Relaxed point defects in Cu2B2SeS3 (C2)

Each is one defect in a periodic cell, named by the atoms that it adds and removes. Nearby atoms may have rearranged, and its site needn't be the most stable one. Unless it was free, the lattice is the bulk crystal's, which may come from another functional.

One interstitial Se atom (B16Cu16S24Se9, charge -2), loosely relaxed in r2SCAN:
65
Lattice="-4.873 0 8.9965 -10.4371 0 -0.0126 -2.4365 -10.0265 4.4983" pbc="T T T"
S -8.613 -1.104 1.362
B -10.029 -2.372 1.715
B -4.83 -0.01 1.759
S -6.422 -3.868 2.249
S -11.633 -1.398 2.214
B -8.039 -4.873 2.725
B -2.769 -2.396 2.785
S -4.302 -6.171 3.119
S -9.516 -3.658 3.074
S -4.272 -1.236 3.146
Cu -11.083 -5.047 3.909
Cu -5.972 -7.681 3.965
Cu -5.914 -2.551 3.984
Se -2.444 -8.381 4.509
Se -7.429 -5.831 4.453
Se -12.835 -3.479 4.496
Se -7.649 -0.996 4.504
Cu -8.608 -7.882 4.795
Cu -4.306 -4.854 5.028
Cu -9.411 -2.498 5.01
Cu -4.155 -9.898 5.128
S -10.267 -6.608 5.305
S -11.009 -1.07 5.667
S -5.933 -8.753 5.961
B -11.778 -7.333 6.004
S -5.907 -3.594 5.978
B -12.464 -2.263 6.21
B -7.424 -4.845 6.3
S -4.306 -6.503 6.611
S -8.996 -3.833 6.733
S -3.695 -1.349 6.698
S -8.826 -9.083 6.763
Se -12.297 -5.574 6.81
B -10.473 -9.943 7.266
B -5.684 -7.371 7.292
B -5.281 -2.34 7.274
S -11.787 -8.602 7.517
B -10.67 -4.562 7.466
S -7.112 -6.167 7.668
S -6.721 -1.095 7.665
S -11.888 -3.119 7.767
Cu -13.591 -9.807 8.245
Cu -8.7 -7.555 8.45
Cu -14.028 -5.373 8.443
Cu -8.317 -2.541 8.441
Se -4.967 -8.458 8.989
Se -15.269 -3.432 8.961
Se -10.009 -0.984 8.953
Se -10.179 -5.778 9.069
Cu -11.78 -7.512 9.539
Cu -6.555 -4.99 9.512
Cu -6.636 -9.99 9.557
Cu -11.763 -2.301 9.8
S -8.279 -8.658 10.348
S -13.467 -6.226 10.401
S -8.165 -3.665 10.405
B -9.694 -9.919 10.733
B -14.947 -7.454 10.74
B -9.667 -4.855 10.79
S -11.3 -8.958 11.192
S -6.105 -6.438 11.193
B -12.906 -9.968 11.608
B -7.698 -7.382 11.738
S -14.367 -8.815 12.027
Cu -16.114 -9.978 12.893

One interstitial Se atom (B16Cu16S24Se9, charge -1, atomic moments summing to 0.8 μB), loosely relaxed in r2SCAN:
65
Lattice="-4.873 0 8.9965 -10.4371 0 -0.0126 -2.4365 -10.0265 4.4983" pbc="T T T"
S -8.617 -1.115 1.361
B -10.046 -2.367 1.728
S -6.426 -3.856 2.246
S -11.641 -1.381 2.231
B -8.04 -4.856 2.717
B -2.782 -2.379 2.784
S -4.298 -6.166 3.12
S -9.518 -3.65 3.086
S -4.271 -1.213 3.142
Cu -5.949 -7.645 3.936
Cu -11.087 -5.05 3.907
Cu -5.907 -2.546 3.981
Se -2.451 -8.413 4.493
Se -7.434 -5.815 4.454
Se -12.847 -3.462 4.489
Se -7.649 -1.001 4.514
Cu -8.531 -7.878 4.801
Cu -4.304 -4.844 5.029
Cu -9.422 -2.486 5.023
Cu -4.17 -9.907 5.137
S -10.249 -6.651 5.302
S -11.032 -1.092 5.723
S -5.923 -8.712 5.947
B -11.747 -7.481 5.957
S -5.919 -3.589 5.983
B -12.496 -2.281 6.227
B -7.259 -10.017 6.258
B -7.413 -4.836 6.319
Se -12.18 -5.652 6.646
S -4.247 -6.446 6.658
S -9.011 -3.842 6.741
S -3.711 -1.359 6.711
S -8.828 -9.08 6.777
B -10.466 -9.972 7.271
B -5.652 -7.338 7.302
B -5.305 -2.338 7.29
S -11.782 -8.637 7.513
B -10.645 -4.595 7.487
S -7.099 -6.159 7.682
S -6.742 -1.092 7.676
S -11.985 -3.24 7.777
Cu -13.597 -9.822 8.287
Cu -13.879 -5.24 8.375
Cu -8.342 -2.537 8.439
Cu -8.689 -7.554 8.453
Se -4.962 -8.442 8.986
Se -4.883 -3.427 8.998
Se -10.034 -0.977 8.953
Se -10.19 -5.807 9.075
Cu -11.804 -7.542 9.526
Cu -6.59 -4.977 9.54
Cu -6.629 -9.987 9.567
Cu -11.782 -2.316 9.748
S -8.278 -8.659 10.349
S -13.459 -6.192 10.374
S -8.19 -3.651 10.406
B -9.701 -9.916 10.739
B -14.948 -7.42 10.718
B -9.681 -4.85 10.789
S -11.315 -8.958 11.194
S -6.11 -6.428 11.196
B -12.92 -9.96 11.638
B -7.699 -7.383 11.732
S -14.38 -8.781 12.028
Cu -16.107 -9.988 12.886

One interstitial B atom (B17Cu16S24Se8, charge +3), loosely relaxed in r2SCAN:
65
Lattice="-4.873 0 8.9965 -10.4371 0 -0.0126 -2.4365 -10.0265 4.4983" pbc="T T T"
S -8.365 -1.168 1.282
B -9.759 -2.381 1.689
S -6.435 -3.981 2.207
S -11.372 -1.414 2.228
B -8.023 -4.921 2.754
B -3.6 -2.697 3.016
S -4.338 -6.209 3.073
S -9.449 -3.655 3.095
S -4.285 -1.017 3.152
Cu -11.172 -4.937 3.825
Cu -5.803 -2.52 3.832
Cu -5.965 -7.552 3.895
Cu -11.66 -0.193 4.155
Se -12.804 -8.374 4.403
Se -7.632 -5.965 4.498
Se -2.469 -3.45 4.494
Se -7.636 -0.98 4.47
Cu -9.363 -7.482 5.048
Cu -4.2 -4.988 5.006
Cu -3.952 -9.899 5.103
Cu -9.366 -2.524 5.067
S -5.77 -8.654 5.847
S -10.99 -6.088 5.786
S -5.805 -3.615 5.887
S -11.017 -1.239 5.955
B -12.482 -7.224 6.112
B -7.278 -9.858 6.176
B -7.257 -4.87 6.233
B -12.528 -2.427 6.304
S -8.85 -8.889 6.714
S -3.664 -6.357 6.693
S -8.863 -3.915 6.758
S -14.089 -1.403 6.763
B -13.426 -9.683 6.861
B -10.32 -10.011 7.187
B -5.272 -7.334 7.196
B -10.487 -4.886 7.218
B -5.257 -2.357 7.277
S -11.997 -8.659 7.414
S -6.719 -6.123 7.62
S -11.973 -3.704 7.63
S -6.724 -1.112 7.659
Cu -8.356 -7.491 8.391
Cu -13.616 -5.034 8.429
Cu -8.35 -2.544 8.445
Se -10.128 -6.03 8.911
Se -4.911 -8.375 8.99
Se -15.283 -3.422 9
Se -10.019 -0.92 8.973
Cu -11.854 -7.56 9.457
Cu -11.645 -2.55 9.517
Cu -6.539 -9.981 9.648
Cu -6.59 -4.889 9.611
S -8.228 -8.671 10.326
S -13.443 -6.17 10.364
S -8.375 -3.68 10.419
B -9.686 -9.891 10.726
B -9.768 -4.999 10.67
B -14.898 -7.358 10.761
S -11.325 -8.937 11.158
S -6.102 -6.399 11.202
B -7.735 -7.375 11.662
B -12.912 -9.889 11.754
S -14.378 -8.661 12.099
Cu -16.018 -9.983 12.907

One interstitial B atom (B17Cu16S24Se8, charge +2, atomic moments summing to 0.7 μB), loosely relaxed in r2SCAN:
65
Lattice="-4.873 0 8.9965 -10.4371 0 -0.0126 -2.4365 -10.0265 4.4983" pbc="T T T"
S -8.36 -1.161 1.281
B -9.781 -2.351 1.693
S -6.431 -3.971 2.213
S -11.362 -1.397 2.221
B -8.027 -4.91 2.75
B -3.583 -2.683 3.018
S -4.336 -6.213 3.067
S -9.442 -3.643 3.087
S -4.28 -1.011 3.154
Cu -11.155 -4.924 3.844
Cu -5.81 -2.492 3.836
Cu -5.964 -7.558 3.88
Cu -11.695 -0.223 4.187
Se -12.808 -8.373 4.389
Se -7.627 -5.955 4.489
Se -2.475 -3.463 4.503
Se -7.641 -0.979 4.459
Cu -9.347 -7.473 5.034
Cu -4.203 -5.029 5.021
Cu -3.98 -9.905 5.081
Cu -9.354 -2.531 5.071
S -5.788 -8.656 5.846
S -10.98 -6.091 5.792
S -5.795 -3.62 5.878
S -11.008 -1.254 5.964
B -12.461 -7.255 6.107
B -7.277 -9.837 6.171
B -7.25 -4.871 6.229
B -12.523 -2.431 6.307
S -8.851 -8.881 6.704
S -3.65 -6.391 6.706
S -8.854 -3.919 6.763
S -14.085 -1.409 6.761
B -13.47 -9.645 6.882
B -10.359 -9.959 7.182
B -5.275 -7.354 7.209
B -10.482 -4.889 7.223
B -5.254 -2.366 7.275
S -11.965 -8.7 7.398
S -6.721 -6.123 7.615
S -11.971 -3.712 7.635
S -6.721 -1.122 7.638
Cu -8.365 -7.488 8.392
Cu -13.617 -5.04 8.427
Cu -8.343 -2.542 8.45
Se -10.142 -6.034 8.919
Se -4.914 -8.363 9.012
Se -15.281 -3.427 9.001
Se -10.018 -0.918 8.975
Cu -11.864 -7.597 9.445
Cu -11.644 -2.547 9.52
Cu -6.531 -9.98 9.648
Cu -6.596 -4.889 9.601
S -8.224 -8.667 10.329
S -13.434 -6.172 10.368
S -8.375 -3.675 10.427
B -9.685 -9.9 10.712
B -9.77 -4.995 10.675
B -14.913 -7.34 10.755
S -11.321 -8.946 11.159
S -6.097 -6.37 11.214
B -7.714 -7.363 11.665
B -12.917 -9.892 11.752
S -14.384 -8.66 12.093
Cu -16.024 -9.985 12.904

S in place of one Cu atom (B16Cu15S25Se8, charge +1), loosely relaxed in r2SCAN:
64
Lattice="-4.873 0 8.9965 -10.4371 0 -0.0126 -2.4365 -10.0265 4.4983" pbc="T T T"
Cu -1.67 -0.026 0.537
S -8.588 -1.173 1.334
B -10.064 -2.432 1.672
S -1.218 -1.508 2.13
S -6.426 -3.92 2.221
B -8.034 -4.883 2.74
B -2.799 -2.406 2.686
S -4.299 -6.177 3.092
S -9.503 -3.657 3.084
S -4.264 -1.16 3.104
Cu -5.944 -7.504 3.919
Cu -11.155 -4.951 3.876
Cu -5.972 -2.46 3.887
Se -2.438 -8.465 4.445
Se -7.64 -5.952 4.473
Se -2.442 -3.445 4.467
Se -7.706 -0.925 4.458
Cu -4.147 -4.988 5.041
Cu -9.32 -7.479 5.131
Cu -9.421 -2.469 5.095
Cu -4.195 -0.042 5.075
S -5.752 -8.71 5.841
S -10.989 -6.118 5.779
S -5.806 -3.658 5.829
S -11.073 -1.232 6.05
B -12.428 -7.362 6.12
B -7.252 -4.883 6.193
B -7.247 -9.912 6.257
B -12.596 -2.483 6.255
S -8.852 -8.952 6.743
S -14.058 -6.427 6.689
S -8.872 -3.928 6.726
S -3.692 -1.442 6.755
B -5.24 -7.378 7.074
B -10.513 -9.897 7.183
B -10.488 -4.909 7.207
B -5.301 -2.418 7.232
S -11.869 -8.547 7.485
S -6.702 -6.201 7.577
S -11.96 -3.697 7.615
S -6.75 -1.176 7.595
Cu -8.362 -7.508 8.402
Cu -13.597 -5.065 8.416
Cu -8.388 -2.541 8.416
Cu -13.623 -0.022 8.41
Se -4.844 -3.514 8.933
S -13.619 -9.838 9.023
Se -10.086 -5.971 8.956
Se -10.073 -0.961 9.031
Se -4.963 -8.405 9.149
Cu -6.561 -5.019 9.54
Cu -11.798 -7.5 9.555
Cu -11.807 -2.516 9.555
S -8.231 -3.701 10.345
S -8.248 -8.683 10.356
S -13.438 -6.186 10.392
B -9.711 -9.921 10.729
B -9.699 -4.904 10.708
B -14.893 -7.353 10.874
S -11.305 -8.931 11.246
S -6.095 -6.411 11.252
B -7.712 -7.405 11.732
B -12.888 -9.862 11.877
S -14.392 -8.679 12.203

S in place of one B atom (B15Cu16S25Se8, charge +3), loosely relaxed in r2SCAN:
64
Lattice="-4.873 0 8.9965 -10.4371 0 -0.0126 -2.4365 -10.0265 4.4983" pbc="T T T"
Cu -1.72 -0.002 0.592
S -8.563 -1.186 1.346
B -10.049 -2.385 1.729
S -6.448 -3.917 2.221
S -1.22 -1.423 2.244
B -8.067 -4.878 2.712
B -2.829 -2.405 2.746
B -7.946 -0.011 2.743
S -4.314 -6.176 3.07
S -9.524 -3.653 3.099
S -4.287 -1.168 3.111
Cu -5.953 -7.504 3.927
Cu -11.158 -4.977 3.922
Cu -5.904 -2.549 3.933
Cu -11.186 -0.031 3.93
Se -2.507 -8.542 4.342
Se -7.628 -5.922 4.471
Se -2.442 -3.463 4.49
Se -7.611 -1.019 4.521
Cu -9.226 -7.546 5.005
Cu -4.242 -4.922 4.988
Cu -9.364 -2.491 5.054
Cu -4.108 -0.01 5.053
S -10.682 -6.06 5.771
S -5.823 -8.674 5.88
S -5.812 -3.618 5.874
S -11.009 -1.18 5.867
B -7.251 -9.938 6.224
B -12.467 -2.404 6.233
B -7.291 -4.851 6.254
S -12.568 -7.302 6.404
S -8.85 -8.992 6.733
S -14.068 -1.413 6.729
S -4.014 -6.215 6.751
S -8.828 -3.833 6.758
B -10.39 -4.835 7.236
B -5.436 -7.386 7.27
B -5.243 -2.365 7.272
S -6.864 -6.141 7.642
S -11.949 -3.723 7.566
S -6.713 -1.157 7.631
S -11.796 -8.933 7.881
Cu -8.457 -7.556 8.412
Cu -13.633 -4.998 8.418
Cu -8.353 -2.465 8.466
Se -4.869 -8.448 8.965
Se -10.088 -5.942 8.969
Se -4.886 -3.441 8.998
Se -10.108 -0.983 8.986
Cu -11.822 -2.542 9.513
Cu -11.749 -7.524 9.637
Cu -6.585 -4.989 9.567
S -8.206 -8.713 10.338
S -13.438 -6.176 10.348
S -8.222 -3.668 10.369
B -14.92 -7.39 10.707
B -9.703 -4.876 10.711
B -9.672 -9.923 10.753
S -6.083 -6.416 11.232
S -11.284 -8.974 11.277
B -12.913 -9.94 11.742
B -7.711 -7.376 11.666
S -14.378 -8.69 12.079
Cu -16.043 -9.997 12.913

S in place of one B atom (B15Cu16S25Se8, charge +1), loosely relaxed in r2SCAN:
64
Lattice="-4.873 0 8.9965 -10.4371 0 -0.0126 -2.4365 -10.0265 4.4983" pbc="T T T"
S -8.539 -1.208 1.35
B -10.021 -2.397 1.726
S -6.418 -3.928 2.201
S -1.211 -1.436 2.233
B -8.033 -4.889 2.72
B -2.818 -2.409 2.731
B -7.949 -0.055 2.795
S -4.311 -6.189 3.049
S -9.496 -3.655 3.099
S -4.275 -1.182 3.102
Cu -5.937 -7.557 3.909
Cu -11.154 -4.949 3.881
Cu -5.842 -2.622 3.931
Cu -11.202 -0.095 3.951
Se -2.487 -8.463 4.452
Se -7.581 -5.919 4.478
Se -2.439 -3.457 4.483
Se -7.523 -1.063 4.542
Cu -4.271 -4.856 4.913
Cu -9.226 -7.567 5.047
Cu -9.342 -2.462 5.039
Cu -4.098 -0.003 5.047
Cu -4.155 -9.975 5.128
S -10.646 -6.003 5.727
S -5.856 -8.676 5.887
S -5.826 -3.614 5.931
S -11.008 -1.183 5.879
B -7.274 -9.941 6.237
B -12.48 -2.398 6.238
B -7.301 -4.839 6.267
S -12.7 -7.159 6.568
S -4.125 -6.209 6.672
S -14.075 -1.402 6.739
S -8.869 -9.005 6.753
S -8.818 -3.797 6.763
B -10.384 -4.826 7.166
B -5.5 -7.369 7.266
B -5.25 -2.354 7.29
S -11.97 -3.721 7.551
S -6.917 -6.154 7.656
S -6.695 -1.124 7.67
S -11.827 -9.018 7.829
Cu -8.51 -7.574 8.441
Cu -13.64 -5.048 8.372
Cu -8.343 -2.444 8.473
Se -10.126 -5.932 8.929
Se -4.849 -8.443 8.953
Se -15.301 -3.452 8.987
Se -10.108 -0.97 8.984
Cu -11.771 -7.561 9.541
Cu -11.798 -2.558 9.495
Cu -6.573 -4.99 9.571
S -13.427 -6.184 10.341
S -8.195 -8.701 10.354
S -8.215 -3.674 10.355
B -14.912 -7.397 10.709
B -9.693 -4.9 10.68
B -9.653 -9.93 10.757
S -11.279 -8.977 11.238
S -16.51 -6.419 11.217
B -12.914 -9.927 11.739
B -7.696 -7.385 11.694
S -14.372 -8.678 12.089
Cu -16.052 -9.98 12.946

S in place of one B atom (B15Cu16S25Se8, charge +2, atomic moments summing to 0.8 μB), loosely relaxed in r2SCAN:
64
Lattice="-4.873 0 8.9965 -10.4371 0 -0.0126 -2.4365 -10.0265 4.4983" pbc="T T T"
Cu -1.78 -0.026 0.612
S -8.569 -1.176 1.338
B -10.037 -2.385 1.723
S -6.432 -3.912 2.209
S -1.219 -1.428 2.249
B -8.048 -4.875 2.713
B -2.828 -2.41 2.75
B -7.98 -0.009 2.76
S -4.311 -6.183 3.061
S -9.504 -3.643 3.091
S -4.288 -1.174 3.106
Cu -5.949 -7.525 3.922
Cu -11.149 -4.943 3.894
Cu -5.881 -2.569 3.94
Cu -11.189 -0.055 3.945
Se -2.55 -8.535 4.373
Se -7.59 -5.904 4.473
Se -2.438 -3.471 4.49
Se -7.587 -1.027 4.522
Cu -9.196 -7.546 5.025
Cu -4.212 -4.943 4.992
Cu -4.103 -0.019 5.05
Cu -9.355 -2.481 5.051
S -10.569 -5.973 5.725
S -5.859 -8.681 5.887
S -5.786 -3.634 5.889
S -11.01 -1.181 5.876
B -7.285 -9.945 6.232
B -12.471 -2.403 6.232
S -12.739 -7.284 6.322
B -7.28 -4.837 6.266
S -8.877 -8.994 6.743
S -14.064 -1.408 6.734
S -4.04 -6.273 6.755
S -8.788 -3.787 6.782
B -10.353 -4.813 7.192
B -5.491 -7.405 7.286
B -5.231 -2.368 7.269
S -11.947 -3.724 7.544
S -6.693 -1.151 7.629
S -6.885 -6.147 7.656
S -11.823 -8.95 7.898
Cu -8.496 -7.563 8.422
Cu -13.612 -5.017 8.408
Cu -8.335 -2.429 8.496
Se -10.102 -5.927 8.947
Se -4.875 -8.449 8.974
Se -15.306 -3.449 8.981
Se -10.119 -0.982 8.987
Cu -11.828 -2.547 9.499
Cu -11.745 -7.529 9.632
Cu -6.579 -4.99 9.582
S -8.196 -8.706 10.332
S -13.432 -6.18 10.353
S -8.217 -3.669 10.373
B -9.655 -9.928 10.747
B -14.919 -7.392 10.716
B -9.699 -4.882 10.697
S -16.517 -6.42 11.227
S -11.275 -8.984 11.27
B -12.916 -9.937 11.744
B -7.713 -7.381 11.664
S -14.376 -8.683 12.094
Cu -16.049 -9.986 12.917

Se in place of one Cu atom (B16Cu15S24Se9, charge +1), relaxed in r2SCAN:
64
Lattice="-4.873 0 8.9965 -10.4371 0 -0.0126 -2.4365 -10.0265 4.4983" pbc="T T T"
Cu -1.669 -0.041 0.565
S -8.592 -1.178 1.33
B -10.07 -2.442 1.686
S -6.437 -3.931 2.237
S -1.232 -1.529 2.157
B -2.814 -2.432 2.711
B -8.045 -4.888 2.755
S -4.314 -6.188 3.094
S -9.505 -3.658 3.092
S -4.273 -1.174 3.107
Cu -11.166 -4.917 3.881
Cu -5.977 -2.468 3.902
Cu -5.954 -7.499 3.957
Se -2.448 -8.472 4.447
Se -7.659 -5.961 4.485
Se -2.471 -3.467 4.493
Se -7.715 -0.927 4.468
Cu -4.18 -5.02 5.047
Cu -9.35 -7.517 5.075
Cu -9.401 -2.513 5.078
Cu -4.172 -0.041 5.07
S -10.988 -6.106 5.761
S -5.813 -3.665 5.834
S -5.748 -8.715 5.856
S -11.045 -1.274 6.013
B -12.457 -7.321 6.077
B -7.231 -9.927 6.245
B -7.269 -4.889 6.21
B -12.554 -2.468 6.271
S -8.828 -8.956 6.719
S -3.636 -6.425 6.713
S -8.875 -3.934 6.74
S -3.681 -1.449 6.754
B -5.266 -7.383 7.133
B -10.453 -9.933 7.166
B -10.492 -4.912 7.22
B -5.29 -2.424 7.234
S -11.685 -8.43 7.443
S -6.725 -6.18 7.581
S -11.976 -3.72 7.628
S -6.742 -1.188 7.6
Cu -8.372 -7.503 8.404
Cu -13.611 -5.072 8.428
Cu -8.391 -2.532 8.425
Cu -13.618 -0.019 8.404
Se -13.394 -9.522 8.795
Se -4.857 -3.513 8.945
Se -10.11 -5.983 8.977
Se -10.085 -0.982 9.026
Se -5.019 -8.351 9.08
Cu -6.585 -5.013 9.556
Cu -11.802 -2.531 9.562
Cu -11.841 -7.542 9.653
S -8.236 -8.688 10.35
S -13.459 -6.169 10.398
S -8.247 -3.705 10.356
B -9.7 -9.921 10.747
B -9.709 -4.907 10.714
B -14.924 -7.342 10.848
S -11.281 -8.963 11.314
S -6.112 -6.399 11.263
B -7.722 -7.405 11.731
B -12.906 -9.93 11.83
S -14.399 -8.698 12.142

Se in place of one B atom (B15Cu16S24Se9, charge +1), loosely relaxed in r2SCAN:
64
Lattice="-4.873 0 8.9965 -10.4371 0 -0.0126 -2.4365 -10.0265 4.4983" pbc="T T T"
S -8.537 -1.221 1.337
B -10.023 -2.398 1.726
S -6.417 -3.928 2.201
S -1.215 -1.432 2.217
B -8.029 -4.89 2.726
B -2.815 -2.405 2.723
B -7.933 -0.086 2.785
S -4.309 -6.2 3.028
S -9.501 -3.662 3.098
S -4.269 -1.179 3.098
Cu -5.94 -7.559 3.911
Cu -11.157 -4.968 3.867
Cu -5.823 -2.633 3.92
Cu -11.267 -0.102 3.956
Se -2.443 -8.448 4.427
Se -7.595 -5.922 4.486
Se -2.44 -3.465 4.473
Se -7.515 -1.077 4.544
Cu -4.298 -4.836 4.859
Cu -9.242 -7.57 5.042
Cu -9.35 -2.461 5.032
Cu -4.095 -0.005 5.048
Cu -4.106 -9.922 5.128
S -10.676 -6.006 5.751
S -5.853 -8.674 5.89
S -5.847 -3.606 5.94
S -11.016 -1.187 5.877
B -7.267 -9.939 6.233
B -12.488 -2.404 6.23
B -7.309 -4.835 6.277
S -4.174 -6.166 6.646
S -8.876 -9.014 6.743
S -14.08 -1.413 6.73
Se -12.552 -7.125 6.784
S -8.821 -3.783 6.767
B -10.373 -4.799 7.185
B -5.499 -7.343 7.255
B -5.259 -2.355 7.291
S -11.966 -3.713 7.555
S -6.943 -6.162 7.657
S -6.688 -1.11 7.686
S -11.829 -9.1 7.865
Cu -8.531 -7.582 8.429
Cu -13.646 -5.041 8.372
Cu -8.338 -2.427 8.475
Se -4.865 -8.429 8.948
Se -10.111 -5.917 8.933
Se -15.31 -3.452 8.993
Se -10.106 -0.965 8.979
Cu -11.755 -7.566 9.525
Cu -11.788 -2.556 9.496
Cu -6.577 -4.991 9.562
S -8.2 -8.706 10.329
S -13.428 -6.185 10.349
S -8.212 -3.674 10.351
B -14.913 -7.402 10.709
B -9.689 -4.898 10.686
B -9.643 -9.935 10.757
S -11.275 -8.985 11.241
S -6.077 -6.425 11.214
B -12.918 -9.925 11.734
B -7.692 -7.409 11.685
S -14.379 -8.684 12.084
Cu -16.058 -9.993 12.929

Cu in place of one S atom (B16Cu17S23Se8, charge +1), loosely relaxed in r2SCAN:
64
Lattice="-4.873 0 8.9965 -10.4371 0 -0.0126 -2.4365 -10.0265 4.4983" pbc="T T T"
Cu -1.735 -0.04 0.554
S -8.567 -1.143 1.36
B -10.03 -2.368 1.714
S -6.426 -3.925 2.242
S -11.645 -1.418 2.235
B -8.048 -4.881 2.73
B -2.823 -2.397 2.753
S -4.318 -6.182 3.119
S -9.476 -3.618 3.1
S -4.295 -1.165 3.117
Cu -11.192 -4.89 3.707
Cu -6.013 -7.483 3.944
Cu -5.957 -2.493 3.927
Cu -11.177 -0.012 3.93
Se -2.454 -8.508 4.487
Se -7.719 -5.918 4.514
Se -12.872 -3.478 4.512
Se -7.654 -0.933 4.486
Cu -9.211 -7.615 4.975
Cu -4.147 -5.04 5.089
Cu -9.337 -2.486 5.065
Cu -4.151 -0.009 5.085
Cu -11.029 -6.151 5.84
S -5.791 -8.681 5.866
S -5.778 -3.668 5.865
S -10.998 -1.172 5.862
B -7.258 -9.914 6.238
B -12.568 -7.504 6.225
B -12.457 -2.397 6.249
B -7.253 -4.861 6.272
S -8.886 -8.919 6.744
S -14.081 -6.468 6.726
S -14.075 -1.431 6.729
S -8.843 -3.866 6.759
B -10.502 -9.899 7.241
B -5.284 -7.406 7.257
B -10.419 -4.786 7.299
B -5.247 -2.404 7.25
S -11.968 -8.678 7.602
S -6.735 -6.167 7.623
S -11.946 -3.679 7.616
S -6.723 -1.158 7.605
Cu -8.403 -7.492 8.425
Cu -13.61 -5.027 8.408
Cu -8.343 -2.463 8.442
Cu -13.609 -0.005 8.406
Se -4.884 -8.481 8.986
Se -10.093 -5.933 8.959
Se -4.883 -3.462 8.998
Se -10.092 -0.955 8.985
Cu -11.791 -7.509 9.55
Cu -6.573 -5.04 9.613
Cu -11.801 -2.499 9.568
S -8.227 -8.671 10.359
S -13.447 -6.174 10.365
S -8.218 -3.677 10.371
B -9.697 -9.888 10.729
B -14.906 -7.418 10.714
B -9.697 -4.898 10.747
S -11.306 -8.929 11.238
S -16.518 -6.468 11.268
B -12.907 -9.925 11.727
B -7.73 -7.421 11.758
S -14.398 -8.72 12.062

Cu in place of one S atom (B16Cu17S23Se8, charge -1), loosely relaxed in r2SCAN:
64
Lattice="-4.873 0 8.9965 -10.4371 0 -0.0126 -2.4365 -10.0265 4.4983" pbc="T T T"
S -8.564 -1.19 1.358
B -10.045 -2.398 1.719
S -6.433 -3.907 2.237
S -11.647 -1.418 2.236
B -8.056 -4.884 2.711
B -2.823 -2.404 2.767
S -9.53 -3.666 3.097
S -4.296 -1.181 3.118
S -4.274 -6.161 3.173
Cu -5.952 -7.517 3.922
Cu -11.18 -4.995 3.936
Cu -5.93 -2.543 3.95
Se -12.811 -8.401 4.529
Se -7.632 -5.915 4.461
Se -2.476 -3.485 4.515
Se -7.625 -0.989 4.52
Cu -9.241 -7.58 5.028
Cu -9.392 -2.471 5.033
Cu -4.122 -9.908 5.145
Cu -4.183 -5.168 5.327
S -11.04 -1.124 5.809
S -5.88 -8.666 5.893
S -10.796 -6.143 5.853
S -5.784 -3.676 5.911
B -7.274 -9.952 6.217
B -12.487 -2.38 6.203
B -12.223 -7.289 6.3
B -7.317 -4.832 6.251
S -8.862 -9.002 6.733
S -8.877 -3.826 6.741
S -3.655 -1.403 6.739
Cu -14.073 -6.927 6.778
B -5.512 -7.235 7.177
B -10.437 -4.849 7.226
B -10.446 -9.971 7.26
B -5.271 -2.381 7.263
S -11.829 -8.691 7.567
S -6.963 -6.135 7.62
S -11.971 -3.678 7.562
S -6.709 -1.125 7.662
Cu -13.594 -5.091 8.221
Cu -13.605 -9.908 8.346
Cu -8.526 -7.571 8.446
Cu -8.367 -2.466 8.455
Se -4.916 -8.383 8.932
Se -10.131 -5.917 9.014
Se -15.292 -3.472 8.961
Se -10.126 -0.979 8.957
Cu -6.584 -4.987 9.548
Cu -11.816 -2.547 9.517
Cu -6.568 -9.992 9.57
Cu -11.797 -7.545 9.555
S -13.459 -6.156 10.299
S -8.23 -8.665 10.39
S -8.218 -3.661 10.379
B -14.927 -7.388 10.69
B -9.683 -9.908 10.759
B -9.689 -4.882 10.77
S -11.304 -8.947 11.237
S -6.088 -6.408 11.235
B -12.932 -9.914 11.712
B -7.685 -7.399 11.783
S -14.386 -8.672 12.073
Cu -16.047 -10.012 12.917

Cu in place of one S atom (B16Cu17S23Se8, charge -3), loosely relaxed in r2SCAN:
64
Lattice="-4.873 0 8.9965 -10.4371 0 -0.0126 -2.4365 -10.0265 4.4983" pbc="T T T"
Cu -1.843 -0.086 0.546
S -8.568 -1.15 1.343
B -10.016 -2.389 1.731
S -1.216 -1.424 2.229
S -6.408 -3.92 2.266
B -8.039 -4.869 2.722
B -2.821 -2.387 2.793
S -9.521 -3.668 3.072
S -4.311 -1.147 3.101
S -4.26 -6.19 3.18
Cu -5.974 -7.491 3.91
Cu -5.933 -2.498 3.945
Cu -11.016 -5.228 4.044
Cu -11.192 -0.1 3.955
Se -2.553 -8.596 4.445
Se -7.65 -5.92 4.497
Se -12.723 -3.497 4.501
Se -7.649 -0.945 4.45
Cu -9.669 -7.194 4.885
Cu -9.324 -2.549 5.048
Cu -3.968 -5.05 5.126
S -5.683 -3.7 5.843
S -5.861 -8.675 5.869
S -10.969 -1.183 5.88
B -7.349 -9.837 6.227
B -12.556 -7.577 6.177
Cu -11.265 -6.117 6.2
B -7.221 -4.853 6.235
B -12.423 -2.41 6.271
S -8.973 -8.847 6.643
S -14.054 -1.42 6.705
S -3.664 -6.575 6.751
S -8.727 -3.804 6.804
B -10.531 -9.884 7.224
B -10.329 -4.769 7.199
B -5.216 -2.398 7.206
B -5.33 -7.399 7.251
S -6.708 -1.182 7.533
S -12.045 -8.797 7.611
S -6.779 -6.156 7.613
S -11.891 -3.623 7.62
Cu -13.531 -5.073 8.328
Cu -8.51 -7.475 8.374
Cu -8.311 -2.463 8.558
Se -15.272 -3.463 8.945
Se -4.887 -8.486 8.984
Se -10.097 -5.832 8.969
Se -10.085 -0.929 8.987
Cu -11.755 -7.481 9.472
Cu -6.591 -10.025 9.567
Cu -6.572 -4.983 9.574
Cu -11.796 -2.489 9.571
S -8.239 -8.66 10.305
S -13.435 -6.167 10.35
S -8.213 -3.684 10.473
B -9.689 -9.91 10.694
B -14.92 -7.407 10.715
B -9.642 -4.898 10.862
S -11.294 -8.929 11.205
S -6.105 -6.457 11.204
B -12.916 -9.9 11.722
B -7.7 -7.451 11.724
S -14.383 -8.659 12.102
Cu -16.046 -9.995 12.884
